Relaxed surfaces of CsRbCd2BrCl5 (Pmc21)

Miller indices refer to the conventional cell with roughly a = 10.8 Å, b = 7.3 Å, c = 7.3 Å. A slab's termination, or an adsorbate's site, needn't be the most stable one. Unless it was free, the lattice is the bulk crystal's, which may come from another functional.

A (111) slab (6 Br, 12 Cd, 30 Cl, 6 Cs and 6 Rb atoms), relaxed in r2SCAN+rVV10 with the first 24 atoms held:
60
Lattice="10.351 0 0 5.176 11.8871 0 0 0 30.2132" pbc="T T F"
Cl 9.228 2.08 12.53
Cs 6.644 7.939 12.705
Cl 3.698 1.926 12.849
Cs 11.655 7.867 12.853
Cl 6.459 4.322 13.432
Cd 3.875 4.338 13.809
Cd 9.041 4.334 13.817
Cl 9.368 10.315 13.835
Cl 13.885 10.595 13.966
Cl 11.638 4.313 14.159
Rb 1.151 0.923 14.921
Rb 6.354 0.935 14.897
Br 4.069 6.853 14.95
Br 8.973 6.735 15.194
Cl 6.459 9.615 15.992
Cl 8.709 3.048 16.065
Cl 4.192 3.324 16.203
Cd 9.041 9.305 16.222
Cd 14.226 9.31 16.213
Cl 11.638 9.051 16.451
Cl 9.228 11.714 17.19
Cs 11.819 5.686 17.364
Cs 6.479 5.614 17.512
Cl 14.049 11.56 17.508
Cl 8.992 4.341 8.134
Cl 12.072 6.126 8.319
Cs 6.429 10.323 8.35
Cl 6.237 6.619 8.906
Cd 9.505 6.439 9.141
Cl 9.295 0.747 9.244
Cl 3.558 0.857 9.284
Cd 3.855 6.663 9.377
Br 9.428 8.915 9.79
Rb 6.731 2.971 10.225
Rb 11.508 2.97 10.293
Br 14.01 9.046 10.44
Cl 3.505 5.144 11.362
Cd 9.063 11.613 11.492
Cd 14.206 11.583 11.506
Cl 11.607 11.798 11.521
Cl 9.343 5.619 11.592
Cl 6.499 11.201 11.79
Cl 1.298 2.119 18.067
Cl 4.205 8.038 18.448
Cd 3.826 2.031 18.541
Cd 9.051 2.061 18.527
Cl 6.409 2.318 18.638
Cl 8.501 8.531 18.678
Rb 11.651 10.748 19.626
Br 9.355 4.541 19.723
Rb 6.218 10.848 19.7
Br 3.644 4.724 20.301
Cd 9.026 6.99 20.601
Cl 3.87 0.852 20.743
Cl 8.975 0.99 20.795
Cd 3.834 7.219 20.865
Cl 11.334 7.676 21.042
Cl 6.773 6.725 21.533
Cs 6.526 3.129 21.896
Cl 4.061 9.326 21.93

A (100) slab (2 Br, 4 Cd, 10 Cl, 2 Cs and 2 Rb atoms), relaxed in r2SCAN+rVV10 with the first 10 atoms held:
20
Lattice="7.3196 0 0 0 7.3189 0 0 0 24.4498" pbc="T T F"
Cl 3.435 2.046 10.822
Cl 3.884 5.705 10.822
Cd 5.497 3.644 10.951
Cd 1.823 7.304 10.951
Cl 7.081 1.577 11.13
Cl 0.238 5.237 11.13
Rb 1.811 3.478 13.541
Cl 5.239 3.651 13.541
Rb 5.509 7.137 13.541
Cl 2.08 7.31 13.541
Br 1.741 0.043 8.188
Br 5.579 3.702 8.188
Cs 5.466 0.09 8.438
Cs 1.854 3.749 8.438
Cl 7.033 1.611 16.051
Cd 5.441 3.59 16.092
Cl 0.286 5.271 16.051
Cd 1.879 7.249 16.092
Cl 3.313 2.008 16.416
Cl 4.006 5.668 16.416
